Relaxed structures from a DFT study of vanadium on Mo's site beside an adatom of H in free-standing monolayer 2H-MoSe2

They can include metastable forms and reference structures, such as a clean host or a free molecule. Learned potentials proposed many of the starting structures, and made any amorphous part.

A slab (HMo35Se72V, charge -1, net moment 1 μB), relaxed in HSE06:
109
Lattice="19.6876 0 0 -9.8438 17.05 0 0 0 19" pbc="T T F"
Se 6.557 1.894 7.733
Se 9.844 1.893 7.723
Se 13.131 1.894 7.733
Se 4.917 4.73 7.732
Se 8.201 4.732 7.717
Se 11.487 4.731 7.717
Se 14.771 4.73 7.732
Se -3.275 7.569 7.715
Se 0 7.557 7.731
Se 3.275 7.569 7.715
Se 6.558 7.572 7.705
Se 9.844 7.573 7.701
Se 13.13 7.572 7.705
Se -4.912 10.414 7.698
Se -1.636 10.412 7.708
Se 1.636 10.413 7.708
Se 4.912 10.414 7.698
Se 8.198 10.417 7.691
Se 11.49 10.417 7.691
Se -6.542 13.254 7.688
Se -3.275 13.262 7.708
Se 0 13.26 7.71
Se 3.275 13.262 7.708
Se 6.542 13.254 7.688
Se 9.844 13.267 7.691
Se -8.173 16.099 7.703
Se -4.917 16.113 7.725
Se -1.639 16.104 7.719
Se 1.639 16.104 7.719
Se 4.917 16.113 7.725
Se 8.173 16.099 7.703
Se 3.266 1.91 7.767
Se 16.422 1.91 7.767
Se -1.634 4.709 7.759
Se 1.634 4.709 7.759
Se 0 1.843 7.862
Mo 8.202 8.526 9.346
Mo 11.486 8.526 9.346
Mo -6.552 11.362 9.342
Mo 6.553 11.362 9.342
Mo 9.844 11.363 9.334
Mo -8.178 14.183 9.335
Mo 8.178 14.183 9.335
V 9.844 16.923 9.285
Mo 3.313 0.016 9.39
Mo 16.374 0.016 9.39
Mo 4.928 2.846 9.395
Mo 8.206 2.842 9.372
Mo 11.482 2.842 9.372
Mo 14.759 2.846 9.395
Mo -3.285 5.695 9.382
Mo 0 5.683 9.403
Mo 3.285 5.695 9.382
Mo 6.565 5.687 9.366
Mo 9.844 5.685 9.359
Mo 13.123 5.687 9.366
Mo -4.92 8.527 9.354
Mo -1.641 8.526 9.366
Mo 1.641 8.526 9.366
Mo 4.92 8.527 9.354
Mo -3.276 11.363 9.353
Mo 0 11.364 9.358
Mo 3.277 11.363 9.353
Mo -4.916 14.202 9.357
Mo -1.637 14.205 9.362
Mo 1.637 14.205 9.362
Mo 4.916 14.202 9.357
Mo -3.271 17.043 9.377
Mo 0 17.045 9.371
Mo 3.271 17.043 9.377
Mo 1.674 2.865 9.457
Mo 18.014 2.865 9.457
Se 6.578 1.89 11.029
Se 9.844 1.892 11.02
Se 13.11 1.89 11.029
Se 8.208 4.743 11.014
Se 11.48 4.743 11.014
Se 4.935 4.751 11.03
Se 14.753 4.751 11.03
Se -3.289 7.597 11.017
Se 0 7.596 11.026
Se 3.289 7.597 11.017
Se 6.567 7.589 11.004
Se 9.844 7.588 10.998
Se 13.121 7.589 11.004
Se -4.922 10.422 11
Se -1.641 10.423 11.009
Se 1.641 10.423 11.009
Se 4.923 10.422 11
Se 8.205 10.425 10.988
Se 11.483 10.425 10.988
Se -6.56 13.249 11
Se 6.56 13.249 11
Se -3.28 13.254 11.007
Se 0 13.255 11.011
Se 3.28 13.254 11.007
Se 9.844 13.26 10.974
Se -8.206 16.078 10.981
Se -4.907 16.086 11.026
Se -1.635 16.092 11.022
Se 1.635 16.092 11.022
Se 4.907 16.086 11.026
Se 8.206 16.078 10.98
Se 3.317 1.883 11.064
Se 16.371 1.883 11.064
Se -1.669 4.79 11.065
Se 1.67 4.79 11.065
H 0.002 0.69 11.293
Se 0 2.192 11.312

A slab (HMo35Se72V, charge -1, net moment 1 μB), relaxed in HSE06:
109
Lattice="19.6876 0 0 -9.8438 17.05 0 0 0 19" pbc="T T F"
Se 13.124 1.894 7.247
Se 16.411 1.929 7.23
Se 14.768 4.753 7.25
Se 1.628 16.093 7.248
Se 4.897 16.082 7.229
Se 0.008 1.832 7.343
Se 3.275 1.892 7.285
Se 6.554 1.891 7.268
Se 9.836 1.892 7.251
Se -1.629 4.731 7.272
Se 1.638 4.725 7.281
Se 4.916 4.735 7.275
Se 8.197 4.738 7.263
Se 11.482 4.742 7.252
Se -3.276 7.582 7.264
Se 0.004 7.575 7.274
Se 3.281 7.577 7.276
Se 6.56 7.582 7.275
Se 9.841 7.586 7.269
Se 13.126 7.588 7.261
Se -4.923 10.426 7.27
Se -1.639 10.42 7.268
Se 1.645 10.418 7.272
Se 4.928 10.424 7.284
Se 8.202 10.427 7.289
Se 11.484 10.428 7.28
Se -6.571 13.269 7.285
Se -3.286 13.261 7.271
Se 0 13.256 7.263
Se 3.291 13.256 7.277
Se 6.588 13.27 7.309
Se 9.835 13.271 7.316
Se -8.244 16.123 7.346
Se -4.93 16.099 7.273
Se -1.648 16.097 7.26
Se 8.242 16.121 7.391
Mo 16.328 0.044 8.849
Mo 3.307 0.006 8.938
Mo 1.653 2.848 8.944
Mo 4.925 2.843 8.925
Mo 8.203 2.84 8.908
Mo 11.48 2.842 8.894
Mo 14.763 2.859 8.891
Mo 18.039 2.85 8.931
Mo -3.28 5.688 8.911
Mo 0.001 5.686 8.927
Mo 3.278 5.685 8.927
Mo 6.561 5.684 8.919
Mo 9.844 5.683 8.908
Mo 13.125 5.688 8.903
Mo -4.919 8.527 8.914
Mo -1.639 8.527 8.918
Mo 1.641 8.527 8.924
Mo 4.921 8.524 8.927
Mo 8.202 8.523 8.927
Mo 11.488 8.525 8.918
Mo -6.556 11.368 8.929
Mo -3.278 11.366 8.919
Mo 0.001 11.366 8.917
Mo 3.279 11.364 8.927
Mo 6.561 11.366 8.945
Mo 9.848 11.356 8.942
Mo -4.919 14.207 8.928
Mo -1.639 14.206 8.913
Mo 1.637 14.208 8.911
Mo 4.926 14.206 8.933
Mo -3.278 17.044 8.917
Mo -0.004 17.047 8.902
Mo 3.267 17.039 8.891
Mo -8.194 14.191 8.957
Mo 8.211 14.182 8.998
V -9.819 17.046 9
Se 13.124 1.894 10.534
Se 11.487 4.731 10.55
Se -0.002 1.882 10.575
Se 3.294 1.899 10.588
Se 6.571 1.892 10.564
Se 9.849 1.893 10.55
Se 16.386 1.894 10.551
Se -1.646 4.741 10.574
Se 1.639 4.742 10.585
Se 4.924 4.737 10.572
Se 8.207 4.732 10.56
Se 14.762 4.737 10.552
Se -3.281 7.577 10.563
Se -0.002 7.581 10.572
Se 3.278 7.578 10.575
Se 6.562 7.572 10.573
Se 9.848 7.57 10.566
Se 13.13 7.573 10.561
Se -4.914 10.415 10.57
Se -1.638 10.419 10.568
Se 1.636 10.42 10.573
Se 4.913 10.413 10.582
Se 8.203 10.407 10.588
Se 11.497 10.406 10.579
Se 9.867 13.226 10.61
Se -6.545 13.255 10.592
Se -3.273 13.259 10.569
Se 0.001 13.262 10.564
Se 3.272 13.265 10.57
Se 6.538 13.251 10.609
Se -8.184 16.118 10.578
Se -4.905 16.1 10.581
Se -1.634 16.102 10.561
Se 1.637 16.106 10.554
Se 4.914 16.12 10.553
Se 8.31 16.061 10.734
H 9.278 15.52 11.771

A slab (HMo35Se72V, charge -2), relaxed in r2SCAN+rVV10:
109
Lattice="19.822 0 0 -9.911 17.1663 0 0 0 19" pbc="T T F"
Se 8.253 4.762 7.243
Se 11.569 4.762 7.243
Se 6.593 7.624 7.236
Se 9.911 7.626 7.228
Se 13.23 7.624 7.236
Se 8.23 10.48 7.203
Se 11.592 10.479 7.203
Se 0 1.857 7.307
Se 3.295 1.902 7.264
Se 6.599 1.898 7.26
Se 9.911 1.899 7.255
Se 13.223 1.898 7.26
Se 16.528 1.902 7.264
Se -1.644 4.762 7.257
Se 1.645 4.762 7.257
Se 4.945 4.765 7.253
Se 14.877 4.765 7.253
Se -3.295 7.63 7.253
Se 0 7.63 7.259
Se 3.296 7.63 7.253
Se -4.953 10.5 7.256
Se -1.65 10.494 7.263
Se 1.651 10.494 7.263
Se 4.953 10.5 7.256
Se 0 13.35 7.268
Se -6.639 13.372 7.296
Se -3.319 13.353 7.275
Se 3.319 13.353 7.276
Se 6.639 13.372 7.296
Se 9.911 13.378 7.284
Se -8.304 16.213 7.34
Se -4.97 16.204 7.269
Se -1.657 16.205 7.265
Se 1.657 16.205 7.265
Se 4.97 16.204 7.269
Se 8.305 16.213 7.34
Mo 9.912 11.408 8.796
Mo 3.318 0.013 8.93
Mo 16.504 0.013 8.93
Mo -1.658 2.871 8.924
Mo 1.658 2.871 8.924
Mo 4.952 2.864 8.914
Mo 8.258 2.858 8.906
Mo 11.564 2.858 8.906
Mo 14.871 2.864 8.914
Mo -3.297 5.725 8.911
Mo 0 5.725 8.916
Mo 3.297 5.725 8.911
Mo 6.603 5.723 8.9
Mo 9.911 5.719 8.89
Mo 13.219 5.723 8.9
Mo -4.951 8.583 8.903
Mo -1.65 8.584 8.915
Mo 1.65 8.585 8.915
Mo 4.952 8.583 8.903
Mo 8.25 8.582 8.877
Mo 11.572 8.582 8.877
Mo -3.302 11.438 8.921
Mo 0 11.442 8.922
Mo 3.302 11.438 8.921
Mo 6.615 11.435 8.909
Mo 13.207 11.434 8.909
Mo -4.963 14.311 8.938
Mo -1.653 14.301 8.924
Mo 1.653 14.301 8.924
Mo 4.963 14.311 8.938
Mo -3.308 17.159 8.921
Mo 0 17.162 8.916
Mo 3.308 17.159 8.921
V 0 0.013 8.954
Mo 8.302 14.294 9
Mo 11.52 14.294 9
Se 9.911 7.638 10.53
Se 8.299 10.505 10.531
Se 11.524 10.505 10.531
Se 0 1.887 10.562
Se 3.305 1.92 10.583
Se 6.607 1.91 10.567
Se 9.911 1.91 10.564
Se 13.215 1.91 10.567
Se 16.517 1.92 10.583
Se -1.65 4.774 10.576
Se 1.65 4.774 10.576
Se 4.956 4.775 10.563
Se 8.261 4.774 10.553
Se 11.561 4.774 10.553
Se 14.866 4.775 10.563
Se -3.307 7.631 10.566
Se 0 7.63 10.572
Se 3.307 7.631 10.566
Se 6.615 7.637 10.552
Se 13.208 7.637 10.552
Se -4.967 10.484 10.566
Se -1.652 10.486 10.579
Se 1.652 10.486 10.579
Se 4.967 10.484 10.566
Se -6.603 13.331 10.599
Se -3.306 13.345 10.581
Se 0 13.348 10.579
Se 3.306 13.345 10.581
Se 6.603 13.332 10.599
Se -4.958 16.217 10.592
Se -1.652 16.211 10.576
Se 1.653 16.211 10.576
Se 4.959 16.217 10.592
Se -8.281 16.261 10.579
Se 8.281 16.262 10.579
Se 9.911 13.491 10.832
H 9.909 14.75 11.797

A slab (HMo35Se72V, charge -2), relaxed in r2SCAN+rVV10:
109
Lattice="19.822 0 0 -9.911 17.1663 0 0 0 19" pbc="T T F"
Se 16.523 1.928 7.242
Se 4.926 16.192 7.228
Se 3.296 1.904 7.295
Se 6.6 1.904 7.286
Se 9.906 1.905 7.272
Se 13.215 1.906 7.262
Se -1.642 4.759 7.287
Se 1.644 4.756 7.298
Se 4.948 4.77 7.292
Se 8.255 4.772 7.284
Se 11.564 4.775 7.275
Se 14.872 4.781 7.27
Se -3.298 7.631 7.286
Se 0.001 7.626 7.294
Se 3.301 7.631 7.295
Se 6.605 7.638 7.293
Se 9.91 7.64 7.29
Se 13.218 7.637 7.285
Se -4.956 10.495 7.29
Se -1.652 10.487 7.288
Se 1.65 10.486 7.29
Se 4.961 10.503 7.3
Se 8.259 10.507 7.301
Se 11.565 10.501 7.295
Se -3.309 13.348 7.289
Se -0.004 13.343 7.28
Se 3.306 13.344 7.285
Se -6.617 13.36 7.299
Se 6.629 13.37 7.316
Se 9.902 13.372 7.325
Se -4.963 16.207 7.285
Se -1.658 16.206 7.279
Se 1.638 16.202 7.265
Se 0.003 1.839 7.352
Se -8.307 16.231 7.358
Se 8.307 16.222 7.358
Mo 16.461 0.007 8.839
Mo 4.955 2.861 8.946
Mo 8.259 2.859 8.934
Mo 11.562 2.86 8.922
Mo 14.87 2.868 8.912
Mo 18.157 2.859 8.944
Mo -3.299 5.723 8.937
Mo 6.605 5.725 8.944
Mo 9.913 5.724 8.937
Mo 13.219 5.724 8.933
Mo -4.951 8.584 8.943
Mo -1.651 8.583 8.946
Mo 8.259 8.589 8.949
Mo 11.569 8.586 8.945
Mo -3.3 11.441 8.945
Mo -0.002 11.441 8.944
Mo 3.294 11.442 8.948
Mo -1.651 14.301 8.938
Mo 1.645 14.301 8.931
Mo 4.944 14.324 8.935
Mo -3.302 17.158 8.939
Mo -0.002 17.162 8.928
Mo 3.295 17.154 8.909
Mo 3.327 0.002 8.951
Mo 1.662 2.861 8.962
Mo -0.003 5.722 8.951
Mo 3.297 5.723 8.951
Mo 1.648 8.584 8.951
Mo 4.952 8.588 8.95
Mo -6.6 11.447 8.953
Mo 9.919 11.442 8.956
Mo 6.609 11.452 8.962
Mo -8.249 14.293 8.979
Mo -4.953 14.304 8.95
Mo 8.28 14.32 9.017
V 9.905 17.143 9.017
Se -0.008 1.879 10.594
Se 3.31 1.905 10.612
Se 6.612 1.903 10.593
Se 9.918 1.905 10.583
Se 13.222 1.9 10.562
Se 16.513 1.862 10.563
Se -1.658 4.756 10.602
Se 1.646 4.767 10.612
Se 4.955 4.768 10.601
Se 8.263 4.766 10.592
Se 11.568 4.762 10.585
Se 14.871 4.757 10.586
Se -3.302 7.623 10.598
Se -0.004 7.629 10.607
Se 3.301 7.631 10.606
Se 6.607 7.632 10.602
Se 9.915 7.629 10.597
Se 13.22 7.624 10.596
Se -4.949 10.487 10.604
Se -1.651 10.489 10.603
Se 1.645 10.492 10.607
Se 4.95 10.497 10.608
Se 8.262 10.494 10.613
Se 11.573 10.487 10.611
Se -6.592 13.348 10.622
Se -3.298 13.35 10.6
Se 9.928 13.345 10.644
Se 0.001 13.353 10.595
Se 3.301 13.363 10.591
Se 6.583 13.361 10.622
Se -8.257 16.228 10.605
Se -4.946 16.21 10.61
Se -1.646 16.21 10.592
Se 1.657 16.212 10.582
Se 4.972 16.233 10.574
Se 8.384 16.16 10.792
H 9.471 15.502 11.772

A slab (HMo35Se72V, charge -2, net moment 2 μB), relaxed in r2SCAN+rVV10:
109
Lattice="19.822 0 0 -9.911 17.1663 0 0 0 19" pbc="T T F"
Se 6.596 1.906 7.727
Se 9.91 1.904 7.715
Se 13.223 1.906 7.727
Se 4.947 4.759 7.726
Se 8.255 4.762 7.71
Se 11.564 4.762 7.71
Se 14.872 4.759 7.727
Se -3.3 7.62 7.71
Se -0.002 7.61 7.724
Se 3.297 7.62 7.71
Se 6.602 7.622 7.7
Se 9.91 7.622 7.696
Se 13.217 7.622 7.7
Se -4.949 10.484 7.692
Se -1.65 10.484 7.702
Se 1.646 10.484 7.701
Se 4.946 10.484 7.692
Se 8.254 10.488 7.685
Se 11.565 10.488 7.685
Se -6.59 13.344 7.682
Se 6.587 13.344 7.681
Se -3.3 13.353 7.7
Se -0.002 13.35 7.704
Se 3.297 13.353 7.7
Se 9.91 13.354 7.682
Se -8.238 16.206 7.697
Se -4.957 16.221 7.716
Se -1.652 16.214 7.711
Se 1.649 16.214 7.711
Se 4.954 16.221 7.715
Se 8.235 16.207 7.696
Se 3.283 1.921 7.755
Se 16.536 1.921 7.755
Se -1.645 4.744 7.752
Se 1.642 4.745 7.751
Se -0.001 1.852 7.869
Mo 8.256 8.584 9.345
Mo 11.563 8.584 9.345
Mo -6.601 11.441 9.341
Mo 6.598 11.441 9.341
Mo 9.91 11.442 9.334
Mo -8.24 14.279 9.334
Mo 8.237 14.279 9.334
V 9.91 17.027 9.286
Mo 3.326 0.011 9.386
Mo 16.493 0.011 9.386
Mo 4.954 2.862 9.393
Mo 8.261 2.86 9.37
Mo 11.559 2.86 9.37
Mo 14.865 2.862 9.393
Mo -3.307 5.729 9.381
Mo -0.001 5.724 9.401
Mo 3.304 5.73 9.381
Mo 6.607 5.723 9.365
Mo 9.91 5.72 9.358
Mo 13.212 5.723 9.365
Mo -4.957 8.584 9.354
Mo -1.652 8.585 9.365
Mo 1.649 8.585 9.365
Mo 4.955 8.585 9.353
Mo -3.303 11.442 9.352
Mo -0.002 11.442 9.356
Mo 3.3 11.442 9.351
Mo -4.952 14.299 9.355
Mo -1.652 14.303 9.36
Mo 1.649 14.303 9.36
Mo 4.949 14.299 9.355
Mo -3.3 17.155 9.373
Mo -0.001 17.163 9.368
Mo 3.297 17.156 9.373
Mo 1.687 2.888 9.454
Mo 18.132 2.887 9.454
Se 6.617 1.901 11.03
Se 9.91 1.903 11.023
Se 13.202 1.9 11.03
Se 4.965 4.779 11.033
Se 8.262 4.772 11.018
Se 11.557 4.772 11.018
Se 14.854 4.779 11.034
Se -3.313 7.648 11.02
Se -0.001 7.649 11.031
Se 3.311 7.648 11.02
Se 6.61 7.639 11.008
Se 9.909 7.636 11.002
Se 13.209 7.639 11.008
Se -4.959 10.492 11.004
Se -1.654 10.496 11.012
Se 1.651 10.496 11.012
Se 4.956 10.492 11.003
Se 8.26 10.496 10.993
Se 11.559 10.496 10.993
Se -6.606 13.34 11.004
Se -3.305 13.345 11.01
Se -0.001 13.346 11.013
Se 3.302 13.345 11.009
Se 6.603 13.34 11.004
Se 9.909 13.349 10.982
Se -8.268 16.189 10.983
Se -4.948 16.195 11.028
Se -1.648 16.203 11.024
Se 1.645 16.203 11.024
Se 4.945 16.194 11.028
Se 8.265 16.189 10.982
Se 3.332 1.893 11.069
Se 16.487 1.892 11.069
Se -1.679 4.822 11.07
Se 1.676 4.823 11.07
H 0.004 0.691 11.215
Se -0.002 2.2 11.319

A slab (HMo35Se72V, charge -2, net moment 2 μB), relaxed in r2SCAN+rVV10:
109
Lattice="19.822 0 0 -9.911 17.1663 0 0 0 19" pbc="T T F"
Se -1.65 4.792 7.248
Se 1.656 4.789 7.249
Se -0.001 7.639 7.25
Se 3.299 7.634 7.247
Se -1.651 10.489 7.248
Se 1.644 10.488 7.245
Se 4.94 10.48 7.246
Se -6.585 13.339 7.249
Se -3.295 13.344 7.25
Se -0.005 13.344 7.244
Se 6.568 13.323 7.217
Se -4.935 16.204 7.249
Se -1.649 16.204 7.247
Se 1.636 16.202 7.246
Se 4.912 16.191 7.217
Se 0.013 1.948 7.26
Se 3.309 1.909 7.261
Se 6.611 1.903 7.253
Se 9.913 1.903 7.251
Se 13.216 1.895 7.262
Se 16.53 1.914 7.266
Se 4.955 4.771 7.253
Se 8.261 4.768 7.253
Se 11.567 4.765 7.253
Se 14.87 4.767 7.257
Se -3.303 7.635 7.25
Se 6.606 7.631 7.251
Se 9.911 7.632 7.253
Se 13.217 7.629 7.254
Se -4.949 10.487 7.25
Se 8.25 10.496 7.262
Se 11.565 10.493 7.257
Se 3.291 13.343 7.256
Se 9.924 13.355 7.266
Se -8.217 16.201 7.26
Se 8.319 16.245 7.404
Mo 16.36 0.004 8.912
V 0.221 0.127 8.92
Mo -1.65 2.917 8.916
Mo 1.675 2.906 8.913
Mo 4.964 2.865 8.908
Mo 8.263 2.858 8.906
Mo 11.562 2.856 8.908
Mo 14.866 2.863 8.913
Mo -3.299 5.739 8.91
Mo 0 5.743 8.91
Mo 3.305 5.74 8.907
Mo 6.607 5.724 8.906
Mo 9.914 5.723 8.907
Mo 13.215 5.722 8.909
Mo -4.951 8.585 8.908
Mo -1.652 8.59 8.907
Mo 1.649 8.591 8.906
Mo 4.947 8.581 8.906
Mo 8.256 8.582 8.908
Mo 11.564 8.581 8.909
Mo -6.589 11.438 8.911
Mo -3.297 11.439 8.907
Mo -0.002 11.442 8.905
Mo 3.289 11.431 8.906
Mo 6.569 11.441 8.91
Mo 9.914 11.44 8.913
Mo 8.186 14.164 8.912
Mo -8.209 14.276 8.916
Mo -4.937 14.293 8.91
Mo -1.645 14.297 8.906
Mo 1.634 14.297 8.906
Mo 4.945 14.298 8.907
Mo 3.283 17.133 8.91
Mo -6.556 17.162 8.913
Mo -3.286 17.156 8.907
Mo -0.005 17.158 8.906
Se 8.318 16.245 10.312
Se 3.315 1.912 10.561
Se 6.613 1.904 10.56
Se 9.911 1.902 10.561
Se 13.21 1.895 10.559
Se 16.523 1.92 10.562
Se 0.02 1.963 10.577
Se -1.65 4.799 10.576
Se 1.66 4.796 10.57
Se 4.956 4.773 10.56
Se 8.26 4.768 10.559
Se 11.565 4.765 10.562
Se 14.868 4.772 10.564
Se -3.302 7.638 10.567
Se 0 7.642 10.566
Se 3.299 7.635 10.565
Se 6.604 7.63 10.561
Se 9.911 7.631 10.562
Se 13.217 7.629 10.563
Se -4.946 10.486 10.567
Se -1.65 10.491 10.565
Se 1.643 10.489 10.566
Se 4.935 10.477 10.567
Se 8.247 10.49 10.559
Se 11.568 10.488 10.564
Se -6.579 13.336 10.576
Se -3.292 13.343 10.566
Se -0.005 13.343 10.566
Se 3.288 13.341 10.556
Se 6.559 13.317 10.601
Se 9.926 13.347 10.563
Se -8.2 16.2 10.577
Se -4.927 16.204 10.571
Se -1.648 16.204 10.565
Se 1.631 16.2 10.567
Se 4.902 16.186 10.601
H 8.129 16.136 11.783

A slab (HMo35Se72V, charge -2), relaxed in HSE06:
109
Lattice="19.6876 0 0 -9.8438 17.05 0 0 0 19" pbc="T T F"
Se 6.546 7.571 7.244
Se 9.844 7.575 7.236
Se 13.142 7.571 7.244
Se 8.165 10.407 7.208
Se 11.523 10.406 7.207
Se 0 1.842 7.318
Se 3.274 1.89 7.274
Se 6.555 1.885 7.271
Se 9.844 1.886 7.265
Se 13.132 1.885 7.271
Se 16.414 1.889 7.274
Se -1.634 4.729 7.267
Se 1.634 4.729 7.267
Se 4.912 4.732 7.262
Se 8.197 4.729 7.253
Se 11.491 4.729 7.253
Se 14.776 4.732 7.262
Se -3.272 7.578 7.263
Se 0 7.578 7.27
Se 3.272 7.578 7.263
Se -4.917 10.429 7.266
Se -1.639 10.423 7.274
Se 1.639 10.423 7.275
Se 4.917 10.429 7.266
Se -6.596 13.284 7.31
Se -3.297 13.264 7.287
Se 0 13.26 7.279
Se 3.296 13.264 7.287
Se 6.596 13.284 7.31
Se 9.844 13.289 7.296
Se -4.936 16.095 7.281
Se -1.645 16.096 7.277
Se 1.646 16.096 7.277
Se 4.936 16.095 7.281
Se -8.251 16.105 7.352
Se 8.251 16.105 7.352
Mo 9.845 11.323 8.786
Mo 3.297 0.015 8.934
Mo 16.391 0.015 8.934
Mo 4.92 2.845 8.917
Mo 8.202 2.84 8.909
Mo 11.485 2.84 8.909
Mo 14.768 2.845 8.917
Mo 1.648 2.851 8.927
Mo 18.039 2.851 8.927
Mo -3.275 5.686 8.913
Mo 0 5.685 8.919
Mo 3.275 5.686 8.913
Mo 6.558 5.684 8.902
Mo 9.844 5.681 8.891
Mo 13.129 5.684 8.902
Mo -4.917 8.523 8.905
Mo -1.639 8.526 8.918
Mo 1.639 8.526 8.919
Mo 4.917 8.524 8.905
Mo 8.193 8.523 8.876
Mo 11.495 8.523 8.876
Mo -3.28 11.362 8.925
Mo 0 11.365 8.926
Mo 3.28 11.362 8.925
Mo 6.565 11.358 8.912
Mo 13.123 11.357 8.911
Mo -4.929 14.215 8.942
Mo -1.641 14.205 8.928
Mo 1.641 14.205 8.928
Mo 4.929 14.215 8.943
Mo -3.285 17.044 8.926
Mo 0 17.047 8.921
Mo 3.285 17.044 8.926
V 0 0.015 8.957
Mo 8.244 14.2 9.006
Mo 11.443 14.201 9.006
Se 8.206 4.744 10.548
Se 11.482 4.744 10.548
Se 6.571 7.586 10.546
Se 9.844 7.589 10.522
Se 13.117 7.586 10.545
Se 8.246 10.435 10.521
Se 11.443 10.435 10.521
Se 0 1.872 10.556
Se 3.284 1.908 10.579
Se 6.563 1.899 10.563
Se 9.844 1.899 10.561
Se 13.125 1.899 10.563
Se 16.403 1.908 10.579
Se -1.639 4.74 10.571
Se 1.639 4.74 10.572
Se 4.923 4.744 10.559
Se 14.764 4.744 10.559
Se -3.284 7.578 10.561
Se 0 7.577 10.567
Se 3.284 7.578 10.561
Se -4.932 10.411 10.562
Se -1.641 10.414 10.574
Se 1.641 10.415 10.574
Se 4.933 10.411 10.562
Se -6.558 13.239 10.594
Se 6.558 13.239 10.594
Se -3.283 13.256 10.578
Se 0 13.258 10.576
Se 3.283 13.256 10.578
Se -4.925 16.108 10.59
Se -1.641 16.102 10.573
Se 1.641 16.103 10.573
Se 4.925 16.109 10.589
Se -8.227 16.157 10.573
Se 8.228 16.157 10.573
Se 9.843 13.413 10.842
H 9.844 14.661 11.793

A slab (HMo35Se72V, charge -2), relaxed in HSE06:
109
Lattice="19.6876 0 0 -9.8438 17.05 0 0 0 19" pbc="T T F"
Se 16.415 1.924 7.238
Se 4.884 16.074 7.224
Se 3.276 1.893 7.299
Se 6.556 1.892 7.29
Se 9.839 1.892 7.274
Se 13.125 1.894 7.262
Se -1.628 4.728 7.289
Se 1.635 4.723 7.303
Se 4.916 4.739 7.297
Se 8.2 4.74 7.287
Se 11.486 4.743 7.277
Se 14.772 4.751 7.271
Se -3.276 7.58 7.288
Se 0.002 7.573 7.298
Se 3.279 7.579 7.3
Se 6.561 7.587 7.298
Se 9.843 7.589 7.293
Se 13.128 7.586 7.287
Se -4.923 10.424 7.294
Se -1.641 10.416 7.291
Se 1.64 10.415 7.295
Se 4.929 10.432 7.305
Se 8.202 10.435 7.306
Se 11.486 10.43 7.3
Se -6.573 13.27 7.303
Se -3.288 13.259 7.292
Se -0.006 13.252 7.283
Se 3.281 13.251 7.286
Se 6.589 13.281 7.327
Se 9.834 13.282 7.334
Se -4.932 16.098 7.29
Se -1.648 16.096 7.281
Se 1.624 16.092 7.265
Se 0.006 1.821 7.362
Se -8.258 16.125 7.369
Se 8.254 16.109 7.363
Mo 16.344 0.009 8.818
Mo 4.924 2.843 8.943
Mo 8.205 2.84 8.93
Mo 11.484 2.841 8.915
Mo 18.039 2.844 8.939
Mo 14.77 2.85 8.903
Mo -3.277 5.685 8.932
Mo -0.002 5.683 8.949
Mo 3.277 5.686 8.948
Mo 6.562 5.687 8.941
Mo 9.846 5.685 8.932
Mo 13.13 5.686 8.928
Mo -4.917 8.526 8.938
Mo -1.64 8.526 8.942
Mo 1.638 8.526 8.948
Mo 4.92 8.53 8.948
Mo 8.203 8.53 8.947
Mo 11.491 8.527 8.941
Mo -6.554 11.369 8.95
Mo -3.278 11.364 8.941
Mo -0.003 11.364 8.94
Mo 3.273 11.366 8.945
Mo -4.92 14.207 8.947
Mo -1.641 14.204 8.934
Mo 1.632 14.204 8.926
Mo 4.906 14.221 8.93
Mo -3.28 17.042 8.936
Mo -0.003 17.045 8.923
Mo 3.271 17.037 8.901
Mo 3.304 0.008 8.95
Mo 1.656 2.842 8.96
Mo 6.565 11.372 8.961
Mo 9.851 11.361 8.956
Mo -8.192 14.194 8.977
Mo 8.228 14.221 9.022
V 9.834 17.026 9.021
Se 16.4 1.843 10.544
Se 13.135 1.886 10.546
Se -0.008 1.868 10.583
Se 3.292 1.895 10.604
Se 6.569 1.891 10.583
Se 9.852 1.892 10.571
Se -1.647 4.725 10.591
Se 1.637 4.735 10.603
Se 4.923 4.737 10.591
Se 8.208 4.733 10.581
Se 11.491 4.728 10.572
Se 14.771 4.722 10.572
Se -3.28 7.571 10.587
Se -0.004 7.577 10.596
Se 3.279 7.579 10.596
Se 6.563 7.579 10.593
Se 9.849 7.576 10.586
Se 13.131 7.571 10.584
Se -4.915 10.416 10.592
Se -1.64 10.419 10.591
Se 1.635 10.422 10.596
Se 4.916 10.425 10.599
Se 8.206 10.42 10.605
Se 11.496 10.414 10.6
Se 9.865 13.246 10.633
Se -6.546 13.257 10.613
Se -3.275 13.26 10.589
Se 0.001 13.263 10.583
Se 3.276 13.273 10.581
Se 6.535 13.272 10.612
Se -8.201 16.121 10.592
Se -4.913 16.101 10.599
Se -1.635 16.101 10.58
Se 1.647 16.104 10.568
Se 4.943 16.125 10.555
Se 8.341 16.043 10.812
H 9.416 15.398 11.776
